Relaxed structures from a DFT study of Ta(N(CH3)2)4N adsorbed on N-terminated ε-TaN(10-11)

They can include metastable forms and reference structures, such as a clean host or a free molecule. Learned potentials proposed many of the starting structures, and made any amorphous part.

A slab (C8H24N89Ta85), relaxed in rev-vdW-DF2 with the first 98 atoms held:
206
Lattice="14.9646 0 0 -5.2147 13.088 0 0 0 27.5" pbc="T T F"
N 11.251 1.442 6
N 1.955 3.312 6
N 7.623 5.182 6
N -1.673 7.051 6
N 3.996 8.921 6
N 9.664 10.791 6
N 0.368 12.661 6
Ta 7.607 0.112 6.553
Ta 13.276 1.981 6.553
Ta 3.98 3.851 6.553
Ta 9.648 5.721 6.553
Ta 0.352 7.59 6.553
Ta 6.02 9.46 6.553
Ta -3.276 11.33 6.553
N 3.023 0.073 6.961
Ta 1.599 1.541 6.961
N 8.692 1.943 6.961
Ta 7.267 3.411 6.961
N -0.604 3.812 6.961
Ta -2.029 5.281 6.961
N 5.064 5.682 6.961
Ta 3.64 7.15 6.961
N 10.732 7.552 6.961
Ta 9.308 9.02 6.961
N 1.436 9.422 6.961
Ta 0.012 10.89 6.961
N 7.105 11.291 6.961
Ta 5.68 12.76 6.961
Ta 4.886 1.101 7.369
Ta 10.555 2.971 7.369
Ta 1.259 4.841 7.369
Ta 6.927 6.711 7.369
Ta -2.369 8.58 7.369
Ta 3.3 10.45 7.369
Ta 8.968 12.32 7.369
N -0.182 1.239 7.922
N 5.487 3.109 7.922
N 11.155 4.979 7.922
N 1.859 6.848 7.922
N 7.527 8.718 7.922
N -1.769 10.588 7.922
N 3.9 12.457 7.922
N 6.716 0.673 8.447
N 12.385 2.542 8.447
N 3.089 4.412 8.447
N 8.757 6.282 8.447
N -0.539 8.151 8.447
N 5.129 10.021 8.447
N -4.167 11.891 8.447
Ta 8.741 1.212 9
Ta -0.555 3.081 9
Ta 5.113 4.951 9
Ta 10.782 6.821 9
Ta 1.486 8.69 9
Ta 7.154 10.56 9
Ta -2.142 12.43 9
Ta 12.029 0.772 9.408
N 4.157 1.173 9.408
Ta 2.733 2.641 9.408
N 9.826 3.043 9.408
Ta 8.401 4.511 9.408
N 0.529 4.912 9.408
Ta -0.895 6.381 9.408
N 6.198 6.782 9.408
Ta 4.773 8.251 9.408
N -3.098 8.652 9.408
Ta 10.442 10.12 9.408
N 2.57 10.521 9.408
Ta 1.146 11.99 9.408
N 8.239 12.391 9.408
Ta 0.352 0.332 9.816
Ta 6.02 2.201 9.816
Ta 11.689 4.071 9.816
Ta 2.393 5.941 9.816
Ta 8.061 7.811 9.816
Ta -1.235 9.68 9.816
Ta 4.433 11.55 9.816
N 10.248 0.469 10.369
N 0.952 2.339 10.369
N 6.62 4.209 10.369
N 12.289 6.078 10.369
N 2.993 7.948 10.369
N 8.661 9.818 10.369
N -0.635 11.688 10.369
N 7.85 1.772 10.894
N -1.446 3.642 10.894
N 4.223 5.512 10.894
N 9.891 7.382 10.894
N 0.595 9.251 10.894
N 6.263 11.121 10.894
N -3.033 12.991 10.894
Ta 4.206 0.442 11.447
Ta 9.875 2.312 11.447
Ta 0.579 4.181 11.447
Ta 6.247 6.051 11.447
Ta -3.049 7.921 11.447
Ta 2.619 9.79 11.447
Ta 8.288 11.66 11.447
N 14.588 0.394 11.842
Ta 0.248 7.476 11.845
Ta -3.364 11.214 11.841
Ta 2.291 13.083 11.845
Ta 13.172 1.864 11.855
N 5.299 2.261 11.854
Ta 3.888 3.736 11.851
N 10.965 4.134 11.857
Ta 9.549 5.606 11.855
N 1.668 6.011 11.86
N 7.321 7.878 11.877
Ta 5.906 9.348 11.864
N -1.958 9.738 11.855
N 3.711 11.618 11.854
Ta 1.488 1.434 12.259
Ta 7.16 3.301 12.265
Ta 12.821 5.168 12.264
Ta 3.528 7.053 12.276
Ta 9.2 8.908 12.259
Ta -0.104 10.778 12.261
Ta 5.568 12.647 12.276
N 11.387 1.574 12.798
N 2.093 3.446 12.791
N 7.762 5.321 12.81
N -1.537 7.181 12.794
N 4.111 9.05 12.805
N 9.821 10.928 12.777
N 0.506 12.793 12.789
N 3.306 0.966 13.329
N 8.975 2.826 13.322
N -0.325 4.699 13.332
N 11.017 8.448 13.33
N 1.706 10.315 13.32
N 5.343 6.578 13.422
N 7.394 12.142 13.393
Ta 5.381 1.601 13.937
Ta 11.054 3.468 13.93
Ta 1.731 5.35 13.927
Ta -1.89 9.08 13.93
Ta 3.765 10.96 13.925
Ta 9.482 12.833 13.896
Ta 7.418 7.213 14.015
Ta 4.921 4.719 14.246
Ta 1.265 8.525 14.243
Ta 8.548 1.04 14.271
N 0.77 1.563 14.313
Ta -0.735 2.902 14.268
N 6.448 3.404 14.321
N 12.102 5.285 14.32
Ta 10.609 6.645 14.268
N 2.74 7.157 14.276
N 8.525 9.035 14.277
Ta 6.994 10.35 14.348
N -0.822 10.896 14.324
Ta -2.308 12.255 14.256
N 4.828 12.79 14.311
Ta 11.979 0.734 14.608
Ta 2.66 2.603 14.582
Ta 8.364 4.452 14.594
Ta -0.98 6.344 14.594
Ta 10.372 10.098 14.592
Ta 1.061 11.96 14.591
Ta 4.586 8.169 14.716
N 3.167 4.43 15.141
N -4.066 11.948 15.131
N 6.801 0.69 15.166
N 12.485 2.566 15.161
N 8.893 6.267 15.182
N -0.472 8.172 15.161
N 5.077 10.127 15.258
N 6.429 7.876 15.697
H 7.824 12.803 16.419
N 7.407 10.716 16.569
H 6.035 12.324 16.601
H 9.505 11.117 16.703
H 9.013 9.35 16.802
H 1.936 7.78 16.857
N 4.055 7.918 16.857
H 4.149 11.884 16.906
C 7.071 12.099 16.908
H 5.173 6.11 17.049
H 2.593 9.448 16.994
H 3.4 5.901 17.102
Ta 5.869 9.194 17.092
C 8.749 10.39 17.074
C 2.743 8.404 17.293
C 4.232 6.556 17.406
H 7.407 6.586 17.52
C 4.006 11.629 17.964
H 7.131 12.303 17.993
H 2.914 11.495 18.115
H 8.797 10.451 18.175
N 4.741 10.428 18.33
H 2.638 8.328 18.391
H 4.27 6.596 18.512
C 7.623 7.064 18.482
H 8.722 7.185 18.559
N 6.953 8.359 18.578
H 4.304 12.497 18.588
H 7.306 6.399 19.308
C 4.335 10.029 19.675
C 7.336 9.012 19.825
H 3.232 9.986 19.762
H 4.733 9.041 19.941
H 8.438 9.054 19.919
H 6.944 10.035 19.879
H 4.683 10.759 20.434
H 6.963 8.448 20.702

A slab (C8H24N89Ta85), relaxed in rev-vdW-DF2 with the first 98 atoms held:
206
Lattice="14.9646 0 0 -5.2147 13.088 0 0 0 27.5" pbc="T T F"
N 11.251 1.442 6
N 1.955 3.312 6
N 7.623 5.182 6
N -1.673 7.051 6
N 3.996 8.921 6
N 9.664 10.791 6
N 0.368 12.661 6
Ta 7.607 0.112 6.553
Ta 13.276 1.981 6.553
Ta 3.98 3.851 6.553
Ta 9.648 5.721 6.553
Ta 0.352 7.59 6.553
Ta 6.02 9.46 6.553
Ta -3.276 11.33 6.553
N 3.023 0.073 6.961
Ta 1.599 1.541 6.961
N 8.692 1.943 6.961
Ta 7.267 3.411 6.961
N -0.604 3.812 6.961
Ta -2.029 5.281 6.961
N 5.064 5.682 6.961
Ta 3.64 7.15 6.961
N 10.732 7.552 6.961
Ta 9.308 9.02 6.961
N 1.436 9.422 6.961
Ta 0.012 10.89 6.961
N 7.105 11.291 6.961
Ta 5.68 12.76 6.961
Ta 4.886 1.101 7.369
Ta 10.555 2.971 7.369
Ta 1.259 4.841 7.369
Ta 6.927 6.711 7.369
Ta -2.369 8.58 7.369
Ta 3.3 10.45 7.369
Ta 8.968 12.32 7.369
N -0.182 1.239 7.922
N 5.487 3.109 7.922
N 11.155 4.979 7.922
N 1.859 6.848 7.922
N 7.527 8.718 7.922
N -1.769 10.588 7.922
N 3.9 12.457 7.922
N 6.716 0.673 8.447
N 12.385 2.542 8.447
N 3.089 4.412 8.447
N 8.757 6.282 8.447
N -0.539 8.151 8.447
N 5.129 10.021 8.447
N -4.167 11.891 8.447
Ta 8.741 1.212 9
Ta -0.555 3.081 9
Ta 5.113 4.951 9
Ta 10.782 6.821 9
Ta 1.486 8.69 9
Ta 7.154 10.56 9
Ta -2.142 12.43 9
Ta 12.029 0.772 9.408
N 4.157 1.173 9.408
Ta 2.733 2.641 9.408
N 9.826 3.043 9.408
Ta 8.401 4.511 9.408
N 0.529 4.912 9.408
Ta -0.895 6.381 9.408
N 6.198 6.782 9.408
Ta 4.773 8.251 9.408
N -3.098 8.652 9.408
Ta 10.442 10.12 9.408
N 2.57 10.521 9.408
Ta 1.146 11.99 9.408
N 8.239 12.391 9.408
Ta 0.352 0.332 9.816
Ta 6.02 2.201 9.816
Ta 11.689 4.071 9.816
Ta 2.393 5.941 9.816
Ta 8.061 7.811 9.816
Ta -1.235 9.68 9.816
Ta 4.433 11.55 9.816
N 10.248 0.469 10.369
N 0.952 2.339 10.369
N 6.62 4.209 10.369
N 12.289 6.078 10.369
N 2.993 7.948 10.369
N 8.661 9.818 10.369
N -0.635 11.688 10.369
N 7.85 1.772 10.894
N -1.446 3.642 10.894
N 4.223 5.512 10.894
N 9.891 7.382 10.894
N 0.595 9.251 10.894
N 6.263 11.121 10.894
N -3.033 12.991 10.894
Ta 4.206 0.442 11.447
Ta 9.875 2.312 11.447
Ta 0.579 4.181 11.447
Ta 6.247 6.051 11.447
Ta -3.049 7.921 11.447
Ta 2.619 9.79 11.447
Ta 8.288 11.66 11.447
Ta 13.18 1.868 11.849
Ta 5.929 9.342 11.847
N 3.704 11.62 11.846
Ta 7.495 0.003 11.872
N 14.599 0.402 11.865
N 5.293 2.264 11.856
Ta 3.879 3.736 11.864
N 10.957 4.133 11.858
Ta 9.545 5.603 11.85
N 1.665 6.012 11.857
Ta 0.254 7.483 11.864
N 7.338 7.869 11.855
N -1.958 9.749 11.859
Ta -3.381 11.218 11.85
Ta 1.488 1.448 12.276
Ta 7.152 3.286 12.275
Ta 12.817 5.164 12.269
Ta 3.523 7.044 12.267
Ta 9.193 8.908 12.264
Ta -0.093 10.79 12.269
Ta 5.576 12.653 12.261
N 11.395 1.578 12.79
N 2.088 3.448 12.806
N 7.762 5.307 12.798
N -1.537 7.178 12.797
N 4.143 9.05 12.782
N 9.794 10.924 12.799
N 0.487 12.79 12.81
N 3.297 0.942 13.341
N -0.324 4.702 13.335
N 5.339 6.57 13.324
N 11.01 8.438 13.33
N 1.737 10.305 13.345
N 7.39 12.181 13.335
N 8.973 2.822 13.351
Ta 5.36 1.532 13.929
Ta 11.032 3.464 13.936
Ta 1.757 5.345 13.929
Ta 7.419 7.211 13.93
Ta -1.888 9.082 13.936
Ta 3.82 10.95 13.9
Ta 9.461 12.838 13.939
Ta -2.356 12.217 14.24
Ta 8.573 1.022 14.272
N 0.762 1.574 14.329
Ta -0.745 2.908 14.27
N 6.432 3.378 14.317
Ta 4.948 4.789 14.253
N 12.093 5.285 14.326
Ta 10.596 6.639 14.269
N 2.801 7.18 14.331
Ta 1.292 8.52 14.329
N 8.472 9.03 14.321
Ta 6.98 10.384 14.272
N -0.86 10.892 14.268
N 4.857 12.775 14.307
Ta 11.957 0.742 14.593
Ta 8.291 4.469 14.632
Ta -0.977 6.344 14.592
Ta 4.705 8.22 14.586
Ta 10.365 10.085 14.586
Ta 2.7 2.564 14.675
Ta 1.12 11.798 14.705
N 3.2 4.474 15.122
N 8.85 6.316 15.148
N 12.47 2.568 15.164
N -0.494 8.161 15.169
N 5.223 10.052 15.157
N -4.093 11.91 15.166
N 6.801 0.663 15.289
N 4.251 1.801 15.711
N 1.06 10.586 16.389
H 7.045 5.243 16.587
H -1.061 10.445 16.581
H 3.419 12.908 16.701
H 3.16 10.512 16.76
Ta 5.916 1.638 16.902
H 8.074 3.714 16.868
C 7.241 4.364 17.248
C -0.153 10.348 17.185
C 2.209 10.307 17.264
H 2.95 0.781 17.356
H 9.777 1.028 17.39
N 6.049 3.571 17.437
C 8.845 0.448 17.579
H 4.749 5.241 17.648
H 2.199 9.246 17.587
H -0.142 9.335 17.62
N 7.735 1.327 17.897
H -0.191 11.085 18.004
H 4.089 3.69 18.207
C 5.006 4.293 18.156
H 7.638 4.793 18.19
H 2.15 10.927 18.178
C 3.393 0.495 18.314
N 4.851 0.642 18.288
H 3.857 12.843 18.415
H -2.101 12.535 18.53
H 8.987 2.636 19.015
H 2.95 1.123 19.113
C 8.068 2.027 19.136
H 5.33 4.535 19.189
H 6.47 0.053 19.523
H 7.248 2.681 19.46
C 5.383 0.162 19.566
H -0.272 12.269 19.823
H 8.276 1.311 19.956
H 5.124 0.855 20.391

A slab (C8H24N89Ta85), relaxed in rev-vdW-DF2 with the first 98 atoms held:
206
Lattice="14.9646 0 0 -5.2147 13.088 0 0 0 27.5" pbc="T T F"
N 11.251 1.442 6
N 1.955 3.312 6
N 7.623 5.182 6
N -1.673 7.051 6
N 3.996 8.921 6
N 9.664 10.791 6
N 0.368 12.661 6
Ta 7.607 0.112 6.553
Ta 13.276 1.981 6.553
Ta 3.98 3.851 6.553
Ta 9.648 5.721 6.553
Ta 0.352 7.59 6.553
Ta 6.02 9.46 6.553
Ta -3.276 11.33 6.553
N 3.023 0.073 6.961
Ta 1.599 1.541 6.961
N 8.692 1.943 6.961
Ta 7.267 3.411 6.961
N -0.604 3.812 6.961
Ta -2.029 5.281 6.961
N 5.064 5.682 6.961
Ta 3.64 7.15 6.961
N 10.732 7.552 6.961
Ta 9.308 9.02 6.961
N 1.436 9.422 6.961
Ta 0.012 10.89 6.961
N 7.105 11.291 6.961
Ta 5.68 12.76 6.961
Ta 4.886 1.101 7.369
Ta 10.555 2.971 7.369
Ta 1.259 4.841 7.369
Ta 6.927 6.711 7.369
Ta -2.369 8.58 7.369
Ta 3.3 10.45 7.369
Ta 8.968 12.32 7.369
N -0.182 1.239 7.922
N 5.487 3.109 7.922
N 11.155 4.979 7.922
N 1.859 6.848 7.922
N 7.527 8.718 7.922
N -1.769 10.588 7.922
N 3.9 12.457 7.922
N 6.716 0.673 8.447
N 12.385 2.542 8.447
N 3.089 4.412 8.447
N 8.757 6.282 8.447
N -0.539 8.151 8.447
N 5.129 10.021 8.447
N -4.167 11.891 8.447
Ta 8.741 1.212 9
Ta -0.555 3.081 9
Ta 5.113 4.951 9
Ta 10.782 6.821 9
Ta 1.486 8.69 9
Ta 7.154 10.56 9
Ta -2.142 12.43 9
Ta 12.029 0.772 9.408
N 4.157 1.173 9.408
Ta 2.733 2.641 9.408
N 9.826 3.043 9.408
Ta 8.401 4.511 9.408
N 0.529 4.912 9.408
Ta -0.895 6.381 9.408
N 6.198 6.782 9.408
Ta 4.773 8.251 9.408
N -3.098 8.652 9.408
Ta 10.442 10.12 9.408
N 2.57 10.521 9.408
Ta 1.146 11.99 9.408
N 8.239 12.391 9.408
Ta 0.352 0.332 9.816
Ta 6.02 2.201 9.816
Ta 11.689 4.071 9.816
Ta 2.393 5.941 9.816
Ta 8.061 7.811 9.816
Ta -1.235 9.68 9.816
Ta 4.433 11.55 9.816
N 10.248 0.469 10.369
N 0.952 2.339 10.369
N 6.62 4.209 10.369
N 12.289 6.078 10.369
N 2.993 7.948 10.369
N 8.661 9.818 10.369
N -0.635 11.688 10.369
N 7.85 1.772 10.894
N -1.446 3.642 10.894
N 4.223 5.512 10.894
N 9.891 7.382 10.894
N 0.595 9.251 10.894
N 6.263 11.121 10.894
N -3.033 12.991 10.894
Ta 4.206 0.442 11.447
Ta 9.875 2.312 11.447
Ta 0.579 4.181 11.447
Ta 6.247 6.051 11.447
Ta -3.049 7.921 11.447
Ta 2.619 9.79 11.447
Ta 8.288 11.66 11.447
Ta 9.544 5.606 11.845
Ta 5.934 9.345 11.84
Ta -3.378 11.214 11.844
N 3.704 11.613 11.841
N 14.595 0.392 11.853
Ta 13.184 1.867 11.851
N 5.297 2.264 11.857
Ta 3.881 3.736 11.854
N 10.964 4.14 11.86
N 1.654 6.009 11.874
Ta 0.236 7.479 11.864
N 7.339 7.868 11.855
N -1.958 9.75 11.852
Ta 2.288 13.082 11.856
Ta 1.492 1.431 12.265
Ta 7.152 3.298 12.264
Ta 12.825 5.183 12.278
Ta 3.536 7.04 12.255
Ta 9.191 8.909 12.26
Ta -0.099 10.775 12.281
Ta 5.57 12.652 12.259
N 11.389 1.577 12.791
N 2.094 3.449 12.807
N 7.76 5.311 12.793
N -1.559 7.18 12.808
N 4.154 9.06 12.773
N 9.801 10.925 12.788
N 0.503 12.791 12.8
N 3.306 0.958 13.322
N 8.971 2.829 13.333
N 5.351 6.575 13.327
N 10.997 8.446 13.316
N 7.387 12.183 13.331
N -0.323 4.715 13.432
N 1.73 10.263 13.413
Ta 5.386 1.599 13.932
Ta 11.027 3.48 13.927
Ta 7.404 7.21 13.93
Ta -1.918 9.099 13.922
Ta 3.816 10.966 13.891
Ta 9.463 12.82 13.936
Ta 1.751 5.356 14.005
Ta -0.746 2.851 14.247
Ta 10.559 6.657 14.242
Ta 8.559 1.032 14.267
N 0.78 1.536 14.32
N 6.434 3.415 14.32
Ta 4.941 4.776 14.266
N 12.037 5.289 14.282
N 2.869 7.169 14.266
N 8.471 9.027 14.324
Ta 6.984 10.385 14.257
N -0.846 10.924 14.312
Ta -2.337 12.261 14.272
N 4.852 12.783 14.312
Ta 1.303 8.45 14.359
Ta 11.956 0.735 14.582
Ta 2.694 2.588 14.592
Ta 8.316 4.475 14.594
Ta 4.708 8.227 14.587
Ta 10.353 10.093 14.589
Ta 1.099 11.949 14.606
Ta -1.092 6.311 14.709
N 12.465 2.562 15.142
N 5.223 10.077 15.136
N 6.816 0.695 15.164
N 3.22 4.407 15.178
N 8.824 6.304 15.161
N -4.086 11.91 15.168
N -0.622 8.265 15.251
N 0.815 6.117 15.68
H 2.238 10.897 16.311
N 1.782 8.823 16.578
H 3.908 9.077 16.727
H 0.461 10.461 16.714
H 3.292 7.351 16.789
N -1.643 6.138 16.859
H 11.822 7.637 16.938
H -2.227 9.491 16.889
C 1.523 10.227 16.903
H 12.664 4.118 17.042
H 11.21 5.956 17.008
H -0.523 4.332 17.058
Ta 0.185 7.363 17.102
C 3.095 8.399 17.08
C 12.024 6.635 17.331
C -1.48 4.765 17.39
H 2.372 5.298 17.428
C -1.851 9.702 17.902
H -1.552 10.773 17.923
H 1.729 10.47 17.959
H 3.142 8.437 18.185
N -0.737 8.837 18.248
H 12.002 6.679 18.436
H -1.484 4.781 18.495
C 2.006 5.312 18.462
N 0.945 6.304 18.644
H -2.692 9.598 18.618
H 1.634 4.297 18.707
H 2.854 5.521 19.143
C -0.174 9.289 19.517
H 0.033 10.378 19.487
H 0.768 8.775 19.753
C 0.424 6.221 20.003
H -0.479 6.83 20.124
H 0.164 5.172 20.243
H -0.876 9.127 20.36
H 1.174 6.545 20.75

A slab (C8H24N89Ta85), relaxed in rev-vdW-DF2 with the first 98 atoms held:
206
Lattice="14.9646 0 0 -5.2147 13.088 0 0 0 27.5" pbc="T T F"
N 11.251 1.442 6
N 1.955 3.312 6
N 7.623 5.182 6
N -1.673 7.051 6
N 3.996 8.921 6
N 9.664 10.791 6
N 0.368 12.661 6
Ta 7.607 0.112 6.553
Ta 13.276 1.981 6.553
Ta 3.98 3.851 6.553
Ta 9.648 5.721 6.553
Ta 0.352 7.59 6.553
Ta 6.02 9.46 6.553
Ta -3.276 11.33 6.553
N 3.023 0.073 6.961
Ta 1.599 1.541 6.961
N 8.692 1.943 6.961
Ta 7.267 3.411 6.961
N -0.604 3.812 6.961
Ta -2.029 5.281 6.961
N 5.064 5.682 6.961
Ta 3.64 7.15 6.961
N 10.732 7.552 6.961
Ta 9.308 9.02 6.961
N 1.436 9.422 6.961
Ta 0.012 10.89 6.961
N 7.105 11.291 6.961
Ta 5.68 12.76 6.961
Ta 4.886 1.101 7.369
Ta 10.555 2.971 7.369
Ta 1.259 4.841 7.369
Ta 6.927 6.711 7.369
Ta -2.369 8.58 7.369
Ta 3.3 10.45 7.369
Ta 8.968 12.32 7.369
N -0.182 1.239 7.922
N 5.487 3.109 7.922
N 11.155 4.979 7.922
N 1.859 6.848 7.922
N 7.527 8.718 7.922
N -1.769 10.588 7.922
N 3.9 12.457 7.922
N 6.716 0.673 8.447
N 12.385 2.542 8.447
N 3.089 4.412 8.447
N 8.757 6.282 8.447
N -0.539 8.151 8.447
N 5.129 10.021 8.447
N -4.167 11.891 8.447
Ta 8.741 1.212 9
Ta -0.555 3.081 9
Ta 5.113 4.951 9
Ta 10.782 6.821 9
Ta 1.486 8.69 9
Ta 7.154 10.56 9
Ta -2.142 12.43 9
Ta 12.029 0.772 9.408
N 4.157 1.173 9.408
Ta 2.733 2.641 9.408
N 9.826 3.043 9.408
Ta 8.401 4.511 9.408
N 0.529 4.912 9.408
Ta -0.895 6.381 9.408
N 6.198 6.782 9.408
Ta 4.773 8.251 9.408
N -3.098 8.652 9.408
Ta 10.442 10.12 9.408
N 2.57 10.521 9.408
Ta 1.146 11.99 9.408
N 8.239 12.391 9.408
Ta 0.352 0.332 9.816
Ta 6.02 2.201 9.816
Ta 11.689 4.071 9.816
Ta 2.393 5.941 9.816
Ta 8.061 7.811 9.816
Ta -1.235 9.68 9.816
Ta 4.433 11.55 9.816
N 10.248 0.469 10.369
N 0.952 2.339 10.369
N 6.62 4.209 10.369
N 12.289 6.078 10.369
N 2.993 7.948 10.369
N 8.661 9.818 10.369
N -0.635 11.688 10.369
N 7.85 1.772 10.894
N -1.446 3.642 10.894
N 4.223 5.512 10.894
N 9.891 7.382 10.894
N 0.595 9.251 10.894
N 6.263 11.121 10.894
N -3.033 12.991 10.894
Ta 4.206 0.442 11.447
Ta 9.875 2.312 11.447
Ta 0.579 4.181 11.447
Ta 6.247 6.051 11.447
Ta -3.049 7.921 11.447
Ta 2.619 9.79 11.447
Ta 8.288 11.66 11.447
N 14.585 0.402 11.848
Ta 3.884 3.737 11.848
Ta -3.368 11.212 11.848
Ta 7.502 -0.001 11.851
Ta 13.161 1.874 11.873
N 5.301 2.271 11.864
N 10.96 4.134 11.858
Ta 9.545 5.605 11.863
N 1.662 6.004 11.858
Ta 0.249 7.473 11.851
N 7.336 7.879 11.855
Ta 5.925 9.35 11.86
N -1.958 9.738 11.858
N 3.711 11.62 11.861
Ta 1.492 1.435 12.263
Ta 7.155 3.318 12.275
Ta 12.822 5.159 12.268
Ta 3.522 7.035 12.268
Ta 9.195 8.913 12.264
Ta -0.103 10.777 12.265
Ta 5.576 12.662 12.274
N 11.37 1.578 12.818
N 2.099 3.445 12.789
N 7.753 5.316 12.803
N -1.535 7.178 12.798
N 4.133 9.049 12.796
N 9.81 10.922 12.784
N 0.498 12.793 12.8
N 3.307 0.961 13.334
N 8.962 2.812 13.338
N -0.321 4.686 13.344
N 5.344 6.572 13.336
N 11.01 8.441 13.324
N 1.715 10.307 13.332
N 7.403 12.177 13.357
Ta 5.377 1.619 13.94
Ta 11.027 3.417 13.943
Ta 1.737 5.334 13.933
Ta 7.43 7.209 13.925
Ta -1.877 9.076 13.934
Ta 3.784 10.954 13.935
Ta 9.486 12.824 13.906
Ta 8.527 1.001 14.242
Ta 10.619 6.658 14.249
N 0.769 1.561 14.316
Ta -0.738 2.893 14.272
N 6.425 3.442 14.327
Ta 4.92 4.777 14.27
N 12.097 5.255 14.29
N 2.799 7.156 14.324
Ta 1.3 8.508 14.272
N 8.478 9.039 14.323
Ta 6.967 10.374 14.297
N -0.825 10.898 14.322
Ta -2.315 12.253 14.273
N 4.808 12.765 14.277
Ta 2.662 2.61 14.59
Ta -0.992 6.325 14.626
Ta 4.695 8.213 14.589
Ta 10.371 10.092 14.587
Ta 1.069 11.953 14.587
Ta 11.993 0.605 14.72
Ta 8.366 4.426 14.68
N 8.868 6.338 15.118
N -0.446 8.175 15.148
N 6.788 0.691 15.166
N 3.17 4.436 15.165
N 5.194 10.033 15.159
N -4.074 11.922 15.157
N 12.457 2.567 15.316
N 9.9 3.661 15.701
N 6.693 12.634 16.472
H -1.061 5.291 16.72
H 4.613 12.261 16.674
H -0.342 3.151 16.754
H 8.788 12.857 16.805
Ta 11.511 3.395 16.99
H -1.799 6.956 17.01
H 9.067 1.386 17.092
H 10.913 7.213 17.342
C 5.536 12.218 17.262
C 7.899 12.43 17.286
N 11.873 5.324 17.365
C -1.767 5.901 17.355
H 8.081 11.346 17.436
H 5.661 11.18 17.619
H 9.857 5.841 17.739
H -0.008 1.716 17.776
C -0.482 2.72 17.766
H 8.091 2.701 17.788
C 10.868 6.246 17.882
C 8.936 2.007 17.989
N 13.082 2.669 18.146
H 5.439 12.876 18.145
N 10.145 2.739 18.3
H -1.267 5.911 18.344
H 7.767 12.893 18.278
H 0.108 3.368 18.447
H 8.641 1.341 18.821
H 11.024 6.453 18.96
C 13.001 2.161 19.51
H 9.141 4.132 19.547
C 10.018 3.455 19.566
H 13.672 1.291 19.651
H 11.98 1.841 19.75
H 10.912 4.058 19.778
H 13.319 2.921 20.254
H 9.878 2.752 20.409
